Relaxed point defects in Ca8Al8O19 (Cm)

Each is one defect in a periodic cell, named by the atoms that it adds and removes. Nearby atoms may have rearranged, and its site needn't be the most stable one. Unless it was free, the lattice is the bulk crystal's, which may come from another functional.

One interstitial O atom (Al24Ca24O58, charge +4), loosely relaxed in r2SCAN:
106
Lattice="-7.7813 0 7.4476 3.5153 7.2006 7.4614 -3.5153 7.2006 -7.4614" pbc="T T T"
Ca -3.584 5.069 -3.936
Ca -3.606 9.277 -3.898
O -1.737 8.744 -2.314
O -1.665 5.624 -2.233
Al -1.807 3.674 -2.012
O -3.694 3.752 -1.979
O -5.854 5.613 -2.008
O -5.84 8.714 -2.022
O -3.698 10.613 -1.987
Al -1.813 10.747 -2.009
Al -5.264 7.161 -1.753
Al -1.941 7.194 -1.553
Al -9.414 7.168 -1.547
O -3.685 7.167 -1.096
Ca -7.478 5.048 -0.283
Ca -7.477 9.291 -0.318
Ca -0.131 2.017 -0.102
O -1.862 3.706 -0.121
O -1.013 7.217 -0.064
O -1.874 10.614 -0.111
Ca -3.759 5.107 0.032
O -8.353 7.166 -0.044
Ca -3.763 9.235 0.013
Ca -0.116 12.324 -0.018
O -1.735 1.531 1.607
O -5.408 5.685 1.607
Al -9.079 7.145 1.592
Al -1.483 7.168 1.635
O -5.494 8.718 1.553
O -1.783 12.849 1.597
O -3.825 3.416 1.741
Al -5.708 3.527 1.739
O -0.033 3.766 1.744
O -7.567 3.851 1.728
O -7.624 10.582 1.744
Al -5.703 10.744 1.75
Al -1.94 3.66 1.764
O -9.848 5.623 1.843
Al -6.121 7.186 1.842
O -9.866 8.678 1.82
O -0.106 10.649 1.777
Al -1.96 10.667 1.779
O -3.834 10.894 1.756
O -2.236 5.617 1.919
O -2.252 8.707 1.95
O -7.632 7.184 2.646
O 0.041 7.152 2.555
O -1.989 3.502 3.603
O -5.749 3.65 3.576
Ca -3.86 5.13 3.582
Ca -3.791 9.201 3.634
O -5.755 10.579 3.612
O -2.011 10.848 3.619
Ca -3.952 2.059 3.705
Ca -7.687 5.14 3.721
Ca -0.14 5.166 3.726
Ca -0.111 9.202 3.716
Ca -3.941 12.284 3.686
Ca -7.677 9.174 3.801
O -5.623 12.786 5.21
O -5.614 1.584 5.302
O -1.81 5.601 5.31
Al 2.19 7.129 5.278
O -1.802 8.751 5.298
Al -5.829 3.598 5.439
Al -2.039 3.664 5.449
O -5.984 5.615 5.36
O -7.709 3.477 5.474
O -3.925 3.749 5.478
O -3.941 10.591 5.491
Al -2.04 10.713 5.461
O -7.715 10.846 5.48
Al -5.823 10.761 5.482
O 1.49 5.557 5.611
O 1.49 8.711 5.568
O -6.038 8.644 5.657
Al -2.061 7.18 6.009
Al -5.529 7.064 6.203
O -3.774 7.176 6.399
Ca -0.138 5.046 7.227
Ca -7.684 5.138 7.233
Ca -0.133 9.296 7.182
O -2.109 3.615 7.325
Ca -7.655 9.256 7.319
O -2.107 10.725 7.327
O -5.898 10.951 7.313
O -5.879 3.528 7.354
Ca -3.99 5.078 7.474
O -0.999 7.172 7.512
Ca -4.06 9.263 7.484
O -5.847 6.535 7.929
Al -1.808 7.168 9.118
O -5.773 9.002 9.065
Al -5.985 3.273 9.195
Al 1.086 7.197 9.245
Al -5.96 10.863 9.202
O -2.502 5.57 9.314
O -2.539 8.742 9.287
Al -6.068 7.361 9.466
O -0.361 7.186 10.186
O -5.998 3.708 10.995
O -5.141 7.064 10.967
Ca -4.1 9.25 10.985
Ca -3.978 5.068 11.07
O -6.017 10.738 11.064
O -4.117 7.152 13.761

One interstitial O atom (Al24Ca24O58, charge -2), loosely relaxed in r2SCAN:
106
Lattice="-7.7813 0 7.4476 3.5153 7.2006 7.4614 -3.5153 7.2006 -7.4614" pbc="T T T"
Al -5.5 7.194 -5.036
Ca -3.493 5.079 -3.853
Ca -3.494 9.312 -3.853
O -1.671 5.589 -2.207
Al -5.098 7.195 -2.174
O -1.671 8.802 -2.207
Al -1.765 3.543 -1.922
O -3.662 3.649 -1.931
O -5.742 5.58 -1.851
O -5.743 8.81 -1.853
O -3.663 10.742 -1.931
Al -1.766 10.847 -1.922
Al -9.578 7.194 -1.65
Al -1.934 7.196 -1.559
O -3.65 7.195 -1.088
Ca -7.387 5.08 -0.219
Ca -7.387 9.311 -0.22
O -1.845 3.715 -0.07
O -0.968 7.196 -0.079
O -1.846 10.676 -0.07
Ca -3.871 5.123 -0.021
O -10.195 7.195 -0.005
Ca -3.87 9.268 -0.021
Ca 0.002 1.997 0.073
Ca 0.001 12.394 0.075
O -7.548 7.197 0.472
Al -9.063 7.196 1.529
O -5.524 5.599 1.612
Al -1.611 7.196 1.567
O -5.522 8.792 1.613
O -1.695 1.559 1.666
O -1.697 12.831 1.665
O -3.816 3.393 1.788
Al -5.697 3.528 1.791
Al -1.934 3.627 1.786
O -7.561 3.687 1.803
O -0.047 3.772 1.807
O -2.315 5.622 1.822
Al -6.269 7.196 1.806
O -2.314 8.769 1.822
O -0.047 10.619 1.807
O -7.561 10.703 1.804
Al -1.934 10.763 1.787
Al -5.698 10.86 1.791
O -3.817 10.997 1.788
O -9.63 5.54 2.001
O -9.632 8.851 2
O -0.18 7.195 2.544
O -7.649 7.196 2.926
Ca -3.868 5.205 3.487
Ca -3.866 9.184 3.489
O -1.967 3.557 3.638
O -1.966 10.836 3.638
O -5.733 3.673 3.662
Ca -7.704 5.147 3.746
Ca -0.15 5.197 3.724
Ca -7.703 9.244 3.747
Ca -0.151 9.194 3.723
O -5.733 10.718 3.662
Ca -3.873 2.08 3.798
Ca -3.872 12.311 3.798
Al 2.038 7.195 5.019
O -1.804 5.659 5.283
Al -5.24 7.195 5.284
O -1.805 8.732 5.281
O -5.426 1.592 5.443
O -5.426 12.796 5.443
O -7.665 3.447 5.541
Al -5.78 3.645 5.532
Al -2.032 3.748 5.498
O -3.903 3.843 5.512
O -3.903 10.548 5.512
Al -2.031 10.644 5.498
Al -5.78 10.748 5.532
O -7.666 10.945 5.543
O -6.039 5.632 5.668
O -6.039 8.758 5.667
O 1.605 5.66 5.779
O 1.608 8.731 5.781
Al -2.179 7.196 6.001
O -3.862 7.195 6.546
Ca -7.634 5.164 7.309
Ca -0.063 5.187 7.33
Ca -7.635 9.227 7.308
Ca -0.062 9.205 7.329
O -5.851 3.51 7.397
O -2.094 3.784 7.375
O -2.095 10.606 7.374
O -5.852 10.879 7.397
Ca -4.107 5.187 7.535
O -1.161 7.196 7.488
Ca -4.107 9.203 7.533
O -5.799 5.657 9.05
O -5.8 8.734 9.048
Al -1.697 7.196 9.176
Al -5.919 3.598 9.267
Al -5.919 10.792 9.267
O -2.456 5.649 9.424
O -2.456 8.743 9.424
Al -6.195 7.196 9.812
O -0.24 7.196 10.2
O -5.981 3.805 11.129
Ca -4 5.174 11.09
Ca -4 9.217 11.092
O -5.982 10.586 11.129
O -3.991 7.194 12.285

One interstitial O atom (Al24Ca24O58, charge +1, atomic moments summing to 0.3 μB), loosely relaxed in r2SCAN:
106
Lattice="-7.7813 0 7.4476 3.5153 7.2006 7.4614 -3.5153 7.2006 -7.4614" pbc="T T T"
Al -5.564 7.219 -5.101
Ca -3.579 5.167 -3.868
Ca -3.542 9.295 -3.893
O -1.662 5.634 -2.266
Al -5.121 7.235 -2.232
O -1.61 8.798 -2.202
Al -1.808 3.624 -1.99
O -3.683 3.763 -1.976
O -3.682 10.687 -1.961
Al -1.802 10.796 -1.99
O -5.804 5.648 -1.885
O -5.816 8.81 -1.862
Al -1.935 7.21 -1.552
Al -9.436 7.231 -1.55
O -3.664 7.227 -1.162
Ca -7.376 5.202 -0.248
Ca -7.366 9.261 -0.189
O -1.871 3.758 -0.105
O -0.99 7.193 -0.056
O -1.854 10.72 -0.11
Ca -0.103 2.039 0.031
Ca -3.814 5.193 -0.025
O -8.476 7.237 -0.044
Ca -3.809 9.263 -0.019
Ca -0.122 12.417 -0.04
O -5.553 5.636 1.493
O -5.482 8.786 1.534
O -1.785 1.58 1.588
Al -1.481 7.232 1.639
Al -9.002 7.257 1.645
O -1.725 12.857 1.603
O -3.825 3.503 1.783
Al -1.952 3.646 1.784
Al -5.68 3.664 1.767
O -0.083 3.732 1.787
O -7.611 3.78 1.772
O -7.555 10.597 1.757
O -0.008 10.647 1.756
Al -5.681 10.84 1.757
Al -1.937 10.797 1.769
O -3.812 10.979 1.761
O -9.797 5.726 1.897
O -2.209 5.672 1.939
O -9.772 8.784 1.911
O -2.207 8.799 1.91
Al -5.829 7.212 2.16
O -7.533 7.223 2.648
O 0.038 7.247 2.583
O -1.993 3.522 3.636
O -5.744 3.817 3.644
Ca -3.767 5.218 3.648
Ca -3.821 9.246 3.61
O -5.734 10.736 3.603
O -1.975 10.923 3.615
Ca -3.909 2.093 3.711
Ca -0.159 5.177 3.717
Ca -7.667 9.268 3.738
Ca -0.172 9.258 3.73
Ca -3.928 12.357 3.719
Ca -7.627 5.236 3.832
O -5.637 1.595 5.183
O -1.867 5.66 5.237
O -1.877 8.8 5.238
Al 2.169 7.262 5.274
O -5.619 12.84 5.261
O -7.703 3.496 5.504
Al -5.803 3.553 5.516
Al -2.041 3.637 5.488
O -3.944 3.778 5.522
O -6.049 8.846 5.464
O -3.929 10.679 5.511
Al -5.815 10.848 5.474
Al -2.039 10.798 5.472
O -7.704 10.994 5.498
O 1.46 5.692 5.568
O 1.458 8.82 5.606
O -6.102 5.762 5.744
Al -2.136 7.228 5.956
Al -5.57 7.354 6.217
O -3.83 7.234 6.4
Ca -7.698 9.294 7.237
O -5.877 3.391 7.34
O -2.089 3.755 7.347
Ca -7.686 5.118 7.326
Ca -0.106 5.187 7.279
Ca -0.104 9.277 7.305
O -2.085 10.71 7.346
O -1.159 7.237 7.442
O -5.867 10.941 7.379
Ca -4.043 5.128 7.484
Ca -3.979 9.339 7.479
O -5.849 7.908 7.972
O -5.78 5.407 9.045
Al -1.741 7.234 9.119
Al -5.944 3.538 9.218
Al -5.959 11.134 9.221
O -2.5 5.67 9.336
O -2.472 8.819 9.358
Al -6.078 7.04 9.476
O -0.296 7.217 10.151
Ca -4.06 5.157 10.984
O -5.14 7.324 10.972
O -5.98 10.668 11.016
O -5.997 3.7 11.081
Ca -3.965 9.325 11.061
O -4.141 7.244 13.741

One interstitial O atom (Al24Ca24O58, charge -1, atomic moments summing to 0.4 μB), loosely relaxed in r2SCAN:
106
Lattice="-7.7813 0 7.4476 3.5153 7.2006 7.4614 -3.5153 7.2006 -7.4614" pbc="T T T"
Al -5.495 7.195 -5.037
Ca -3.486 5.079 -3.852
Ca -3.487 9.312 -3.852
O -1.67 5.585 -2.207
Al -5.095 7.195 -2.171
O -1.67 8.805 -2.207
Al -1.77 3.536 -1.924
O -3.665 3.642 -1.929
O -3.665 10.749 -1.93
Al -1.77 10.855 -1.925
O -5.745 5.579 -1.843
O -5.745 8.811 -1.845
Al -9.584 7.195 -1.646
Al -1.933 7.195 -1.561
O -3.648 7.195 -1.086
Ca -7.397 5.073 -0.225
Ca -7.397 9.318 -0.226
O -1.847 3.719 -0.067
O -0.959 7.196 -0.083
O -1.847 10.672 -0.068
Ca -3.862 5.13 -0.01
O -10.201 7.195 -0.002
Ca -3.861 9.261 -0.011
Ca -0.007 1.992 0.072
Ca -0.008 12.399 0.073
O -7.564 7.196 0.456
Al -9.075 7.195 1.522
Al -1.599 7.196 1.566
O -1.699 1.563 1.666
O -5.493 5.633 1.664
Al -6.301 7.196 1.747
O -5.492 8.758 1.664
O -1.699 12.828 1.665
O -3.815 3.4 1.799
Al -5.691 3.525 1.8
Al -1.929 3.621 1.79
O -7.555 3.693 1.796
O -0.045 3.772 1.804
O -2.317 5.632 1.844
O -2.317 8.76 1.844
O -0.045 10.619 1.804
O -7.555 10.697 1.796
Al -1.929 10.77 1.79
Al -5.691 10.864 1.8
O -3.815 10.991 1.799
O -9.617 5.54 2.002
O -9.618 8.85 2.001
O -0.171 7.195 2.544
O -7.599 7.196 2.943
Ca -3.853 5.166 3.509
Ca -3.853 9.224 3.51
O -1.971 3.551 3.641
O -1.97 10.841 3.641
O -5.73 3.661 3.662
Ca -7.723 5.134 3.73
Ca -0.156 5.198 3.724
Ca -0.157 9.193 3.723
Ca -7.722 9.256 3.731
O -5.731 10.729 3.662
Ca -3.864 2.064 3.798
Ca -3.864 12.327 3.798
Al 2.036 7.196 5.019
O -1.842 5.661 5.262
O -1.843 8.73 5.261
O -5.427 1.593 5.447
O -5.427 12.797 5.447
O -7.667 3.44 5.539
Al -5.784 3.598 5.524
Al -2.027 3.728 5.501
O -3.907 3.84 5.518
Al -5.316 7.195 5.451
O -3.907 10.551 5.517
Al -2.027 10.664 5.501
Al -5.785 10.794 5.524
O -7.667 10.951 5.54
O -6.051 5.634 5.603
O -6.052 8.757 5.602
O 1.6 5.661 5.78
O 1.602 8.73 5.782
Al -2.153 7.195 6.001
O -3.865 7.195 6.492
Ca -7.649 5.149 7.301
Ca -0.053 5.182 7.342
Ca -7.648 9.242 7.301
Ca -0.052 9.208 7.342
O -5.852 3.523 7.387
O -2.089 3.769 7.382
O -2.089 10.622 7.381
O -5.852 10.867 7.387
Ca -4.073 5.169 7.546
O -1.167 7.196 7.485
Ca -4.073 9.222 7.545
O -5.788 5.663 9.021
O -5.788 8.728 9.022
Al -1.695 7.195 9.178
Al -5.92 3.606 9.26
Al -5.92 10.784 9.26
O -2.457 5.649 9.413
O -2.457 8.742 9.413
Al -6.189 7.195 9.801
O -0.237 7.196 10.192
O -5.981 3.813 11.122
Ca -4.008 5.184 11.082
Ca -4.008 9.206 11.083
O -5.982 10.578 11.123
O -3.992 7.194 12.286

Ca in place of one Al atom (Al23Ca25O57, charge +1), loosely relaxed in r2SCAN:
105
Lattice="-7.7813 0 7.4476 3.5153 7.2006 7.4614 -3.5153 7.2006 -7.4614" pbc="T T T"
Al -5.54 7.2 -5.079
Ca -3.513 5.118 -3.854
Ca -3.513 9.282 -3.854
O -1.642 5.606 -2.202
Al -5.105 7.2 -2.171
O -1.642 8.794 -2.203
Al -1.817 3.514 -1.959
Al -1.817 10.887 -1.959
O -3.701 3.7 -1.943
O -3.701 10.7 -1.944
O -5.8 5.622 -1.796
O -5.801 8.778 -1.797
Al -1.92 7.2 -1.524
Al -9.371 7.2 -1.417
O -3.647 7.2 -1.098
Ca -7.445 5.044 -0.225
Ca -7.445 9.357 -0.226
O -1.866 3.693 -0.093
O -1.867 10.707 -0.093
Ca -0.064 2.018 0.043
Ca -3.82 5.135 -0.006
O -0.941 7.201 -0.034
Ca -3.819 9.266 -0.007
Ca -0.064 12.383 0.043
O -8.271 7.201 0.117
O -1.729 1.556 1.617
Al -1.502 7.201 1.647
O -1.73 12.844 1.615
O -5.454 5.677 1.664
Al -6.175 7.201 1.748
O -5.454 8.726 1.664
Al -5.719 3.429 1.762
O -3.826 3.396 1.775
Al -1.923 3.546 1.768
O -7.588 3.743 1.767
O -0.069 3.756 1.79
Al -9.03 7.201 1.751
O -0.069 10.645 1.79
O -7.588 10.658 1.767
Al -1.923 10.854 1.768
Al -5.719 10.971 1.762
O -3.826 11.005 1.776
O -9.754 5.642 1.937
O -2.256 5.639 1.902
O -9.754 8.76 1.936
O -2.255 8.762 1.903
O -0.048 7.2 2.668
O -7.545 7.201 2.811
Ca -3.763 4.984 3.498
Ca -3.763 9.417 3.499
O -1.994 3.465 3.632
O -5.748 3.603 3.6
O -5.749 10.798 3.6
O -1.994 10.936 3.632
Ca -0.201 5.169 3.726
Ca -0.202 9.231 3.726
Ca -3.908 1.999 3.788
Ca -7.737 5.05 3.754
Ca -7.737 9.351 3.754
Ca -3.909 12.402 3.788
Ca -5.406 7.2 5.012
O -1.924 5.64 5.201
O -1.925 8.76 5.201
Al 2.195 7.2 5.288
O -5.551 1.559 5.353
O -5.551 12.842 5.354
O -7.746 3.305 5.492
Al -5.858 3.545 5.489
Al -2.054 3.649 5.503
O -3.942 3.749 5.499
O -3.942 10.652 5.499
Al -2.054 10.753 5.504
Al -5.858 10.856 5.489
O -7.745 11.095 5.493
O -6.176 5.376 5.556
O 1.438 5.657 5.636
O 1.437 8.743 5.635
O -6.174 9.024 5.556
Al -2.151 7.2 5.968
O -3.815 7.2 6.492
Ca -7.691 5.124 7.255
Ca -0.098 5.176 7.3
Ca -0.098 9.225 7.299
Ca -7.691 9.277 7.254
O -5.904 3.442 7.378
O -2.117 3.751 7.37
Ca -4.149 5.197 7.439
O -1.117 7.2 7.418
Ca -4.149 9.203 7.439
O -2.117 10.65 7.37
O -5.904 10.958 7.379
O -5.773 5.635 9.052
Al -1.724 7.2 9.081
O -5.773 8.766 9.053
Al -5.967 3.627 9.226
Al -5.967 10.773 9.226
O -2.504 5.668 9.33
O -2.505 8.733 9.33
Al -6.074 7.2 9.797
O -0.284 7.201 10.124
Ca -4.058 5.186 10.998
Ca -4.058 9.215 10.998
O -6.017 3.753 11.08
O -6.017 10.649 11.08
O -4.095 7.2 13.826

Ca in place of one Al atom (Al23Ca25O57, charge +3), loosely relaxed in r2SCAN:
105
Lattice="-7.7813 0 7.4476 3.5153 7.2006 7.4614 -3.5153 7.2006 -7.4614" pbc="T T T"
Al -5.456 7.2 -5.123
Ca -3.587 4.965 -3.9
Ca -3.587 9.435 -3.901
O -1.667 5.594 -2.269
O -1.667 8.805 -2.269
Al -5.1 7.199 -2.213
Al -1.81 3.579 -1.965
Al -1.81 10.822 -1.965
O -5.775 5.585 -1.875
O -5.774 8.814 -1.877
Al -1.958 7.2 -1.603
Al -9.208 7.2 -1.248
O -3.656 7.2 -1.122
Ca -7.436 4.98 -0.191
Ca -7.435 9.418 -0.191
O -1.883 3.776 -0.107
Ca -3.961 5.174 -0.051
O -0.93 7.2 -0.077
Ca -3.96 9.227 -0.051
O -1.883 10.624 -0.108
Ca 0.043 2.26 0.131
O -7.944 7.199 0.14
Ca 0.043 12.14 0.13
O -1.658 1.528 1.515
O -5.675 5.65 1.509
O -5.673 8.75 1.508
O -1.66 12.873 1.511
Al -6.479 7.201 1.575
Al -1.615 7.2 1.575
Al -5.71 3.508 1.783
O -3.842 3.48 1.789
Al -1.972 3.852 1.763
O -0.115 4.112 1.766
O -2.43 5.709 1.849
O -2.429 8.692 1.848
O -0.115 10.29 1.766
Al -1.973 10.549 1.762
Al -5.71 10.894 1.783
O -3.842 10.922 1.789
O -9.8 5.147 1.892
Ca -9.487 7.201 1.881
O -9.801 9.254 1.892
O -0.14 7.2 2.612
O -7.528 7.2 2.953
Ca -3.895 5.143 3.538
Ca -3.895 9.258 3.537
O -2.004 3.582 3.601
O -5.751 3.665 3.638
Ca -7.74 5.089 3.626
Ca -7.741 9.311 3.625
O -5.751 10.735 3.638
O -2.004 10.819 3.601
Ca -3.896 2.051 3.777
Ca -0.182 5.249 3.828
Ca -0.182 9.151 3.828
Ca -3.897 12.349 3.778
O -1.962 5.668 5.213
O -1.963 8.732 5.212
O -5.598 1.574 5.449
O -6.1 5.653 5.408
O -6.1 8.748 5.407
O -7.695 3.46 5.502
Al -5.808 3.638 5.492
O -0.18 3.589 5.519
Al -2.062 3.722 5.475
O -3.943 3.812 5.497
O -3.944 10.587 5.497
Al -2.062 10.678 5.476
Al -5.808 10.761 5.493
O -0.181 10.812 5.519
O -7.695 10.939 5.502
O -5.599 12.826 5.451
Al -5.513 7.201 5.636
O 1.624 5.714 5.73
O 1.625 8.687 5.732
Al -2.177 7.2 5.966
Al 2.263 7.2 6.226
O -3.946 7.2 6.351
Ca -7.771 5.154 7.104
Ca -7.771 9.246 7.105
O -5.866 3.758 7.339
O -5.867 10.641 7.339
O -2.105 3.808 7.358
Ca -0.066 5.134 7.403
O -1.196 7.201 7.442
Ca -0.065 9.267 7.404
O -2.105 10.592 7.359
Ca -3.972 5.195 7.523
Ca -3.972 9.206 7.523
O -5.608 5.735 9.134
O -5.608 8.665 9.136
O -4.057 3.596 9.247
Al -1.646 7.2 9.165
O -4.057 10.805 9.248
Al -5.964 3.815 9.257
Al -5.964 10.586 9.257
O -2.414 5.669 9.443
Al -6.368 7.2 9.359
O -2.414 8.732 9.443
O -0.184 7.2 10.163
O -6.018 3.952 11.136
Ca -3.989 5.157 11.096
Ca -3.989 9.243 11.095
O -6.018 10.449 11.136
O -3.893 7.2 14.333

Ca in place of one Al atom (Al23Ca25O57, charge -1), loosely relaxed in r2SCAN:
105
Lattice="-7.7813 0 7.4476 3.5153 7.2006 7.4614 -3.5153 7.2006 -7.4614" pbc="T T T"
Al -5.563 7.2 -5.078
Ca -3.53 5.125 -3.862
Ca -3.53 9.276 -3.863
O -1.612 5.603 -2.194
Al -5.1 7.2 -2.216
O -1.611 8.797 -2.194
Al -1.814 3.521 -1.978
O -3.703 3.728 -1.959
O -3.703 10.673 -1.96
Al -1.814 10.879 -1.979
O -5.797 5.63 -1.851
O -5.798 8.771 -1.853
Al -9.472 7.201 -1.536
Al -1.89 7.2 -1.531
O -3.627 7.201 -1.152
Ca -7.378 5.184 -0.176
Ca -7.377 9.217 -0.176
O -1.868 3.674 -0.108
O -1.868 10.726 -0.108
Ca -0.081 1.982 0.04
Ca -3.833 5.156 -0.03
O -8.541 7.201 -0.011
O -0.906 7.201 -0.044
Ca -3.832 9.245 -0.03
Ca -0.081 12.418 0.04
O -5.557 5.616 1.469
O -5.556 8.784 1.47
O -1.751 1.555 1.617
Al -1.485 7.201 1.636
O -1.753 12.846 1.615
Al -5.705 3.583 1.738
Al -8.989 7.201 1.712
Al -5.705 10.818 1.738
O -3.819 3.449 1.757
Al -1.938 3.585 1.763
O -0.069 3.723 1.785
O -7.598 3.757 1.765
O -7.598 10.644 1.765
O -0.069 10.677 1.785
Al -1.938 10.815 1.763
O -3.819 10.952 1.758
O -2.201 5.618 1.859
O -2.201 8.784 1.859
O -9.757 5.659 1.976
O -9.756 8.743 1.976
Al -5.725 7.2 2.271
O -7.508 7.201 2.702
O -0.043 7.201 2.672
Ca -3.781 5.11 3.524
Ca -3.781 9.291 3.523
O -1.993 3.488 3.621
O -5.75 3.671 3.586
O -5.75 10.73 3.586
O -1.992 10.914 3.621
Ca -3.945 2.05 3.72
Ca -0.204 5.161 3.725
Ca -0.204 9.24 3.725
Ca -3.945 12.351 3.72
Ca -7.681 5.109 3.756
Ca -7.681 9.292 3.756
O -5.632 1.545 5.205
O -1.929 5.643 5.232
Al 2.131 7.2 5.227
O -1.93 8.758 5.232
O -5.632 12.856 5.205
Ca -5.415 7.2 5.396
O -7.762 3.266 5.49
Al -5.857 3.498 5.497
Al -2.074 3.627 5.486
O -3.949 3.7 5.499
O -3.949 10.702 5.499
Al -2.074 10.774 5.486
Al -5.857 10.903 5.497
O -7.761 11.134 5.49
O 1.37 5.662 5.591
O 1.369 8.739 5.59
O -6.18 5.296 5.653
O -6.179 9.105 5.652
Al -2.139 7.201 6.024
O -3.719 7.2 6.759
O -2.112 3.749 7.339
Ca -7.695 5.082 7.286
Ca -0.127 5.147 7.295
Ca -7.695 9.319 7.285
Ca -0.127 9.254 7.295
O -2.112 10.652 7.339
O -5.899 3.324 7.384
O -1.039 7.201 7.433
O -5.899 11.077 7.384
Ca -4.12 5.107 7.467
Ca -4.12 9.294 7.466
O -5.796 5.624 9.016
O -5.796 8.776 9.016
Al -1.726 7.201 9.073
Al -5.965 3.54 9.226
Al -5.965 10.86 9.226
O -2.453 5.633 9.323
O -2.453 8.768 9.323
Al -6.069 7.2 9.762
O -0.294 7.201 10.148
Ca -4.031 5.156 10.959
Ca -4.031 9.244 10.958
O -6.017 3.735 11.07
O -6.018 10.665 11.07
O -4.183 7.2 13.746

Ca in place of one Al atom (Al23Ca25O57, charge -3), loosely relaxed in r2SCAN:
105
Lattice="-7.7813 0 7.4476 3.5153 7.2006 7.4614 -3.5153 7.2006 -7.4614" pbc="T T T"
Al -5.313 7.2 -5.044
Ca -3.512 5.075 -3.89
Ca -3.51 9.327 -3.89
O -1.648 5.563 -2.215
Al -5.266 7.2 -2.212
O -1.647 8.837 -2.215
Al -1.825 3.497 -1.93
O -3.705 3.656 -1.911
O -3.705 10.745 -1.911
Al -1.825 10.904 -1.93
O -5.75 5.533 -1.685
O -5.75 8.867 -1.685
Al -1.991 7.2 -1.634
Al -9.393 7.201 -1.526
O -3.701 7.2 -1.193
O -1.876 3.731 -0.083
Ca -7.443 5.14 -0.07
O -8.374 7.201 -0.115
O -1.042 7.2 -0.081
Ca -7.443 9.26 -0.07
O -1.877 10.669 -0.083
Ca -3.904 5.176 -0.023
Ca -3.903 9.225 -0.023
Ca -0.012 2.069 0.132
Ca -0.012 12.331 0.132
O -5.576 5.635 1.592
Al -1.548 7.2 1.623
O -5.576 8.764 1.592
O -1.721 1.681 1.675
O -1.72 12.719 1.674
O -3.836 3.447 1.804
Al -5.705 3.509 1.788
Al -1.941 3.668 1.787
O -0.103 4.008 1.78
O -0.104 10.391 1.78
Al -1.941 10.732 1.787
Al -5.705 10.893 1.787
O -3.836 10.953 1.804
O -9.707 5.16 1.921
O -2.329 5.666 1.894
Ca -9.316 7.2 1.916
O -2.329 8.734 1.893
O -9.705 9.241 1.921
Al -5.793 7.2 2.411
O -0.072 7.2 2.635
O -7.417 7.2 3.077
O -5.76 3.697 3.628
Ca -3.821 5.1 3.569
Ca -3.821 9.299 3.569
O -5.759 10.704 3.628
Ca -3.822 1.941 3.73
O -1.991 3.511 3.655
Ca -7.75 5.055 3.689
Ca -7.75 9.345 3.687
O -1.991 10.889 3.655
Ca -3.824 12.459 3.73
Ca -0.233 5.195 3.795
Ca -0.232 9.205 3.796
O -5.643 1.574 5.198
O -1.986 5.64 5.193
Al -5.4 7.2 5.175
O -1.986 8.76 5.194
O -5.643 12.828 5.197
Al 2.185 7.2 5.362
O -7.716 3.399 5.52
Al -5.814 3.583 5.479
Al -2.071 3.622 5.532
O -3.95 3.733 5.518
O -6.101 5.627 5.54
O -6.102 8.773 5.538
O -3.951 10.667 5.518
Al -5.814 10.816 5.479
Al -2.071 10.779 5.532
O -7.716 11 5.52
O 1.436 5.677 5.766
O 1.434 8.723 5.765
Al -2.272 7.2 5.886
O -3.984 7.2 6.328
Ca -7.712 5.178 7.177
Ca -7.713 9.223 7.176
O -5.879 3.601 7.326
O -5.879 10.799 7.327
O -2.111 3.827 7.392
Ca -4.093 5.186 7.434
Ca -0.093 5.2 7.422
O -1.303 7.2 7.351
Ca -4.092 9.215 7.435
Ca -0.094 9.202 7.421
O -2.111 10.574 7.392
O -5.712 5.707 9.027
O -5.71 8.693 9.03
Al -1.709 7.2 9.066
O -4.051 3.594 9.245
Al -5.973 3.803 9.246
Al -5.973 10.597 9.246
O -4.051 10.808 9.245
O -2.441 5.67 9.403
O -2.44 8.731 9.403
Al -6.081 7.2 9.841
O -0.158 7.199 9.827
O -6.015 3.952 11.143
Ca -3.975 5.189 11.056
Ca -3.976 9.211 11.055
O -6.015 10.449 11.143
O -4.101 7.2 13.825
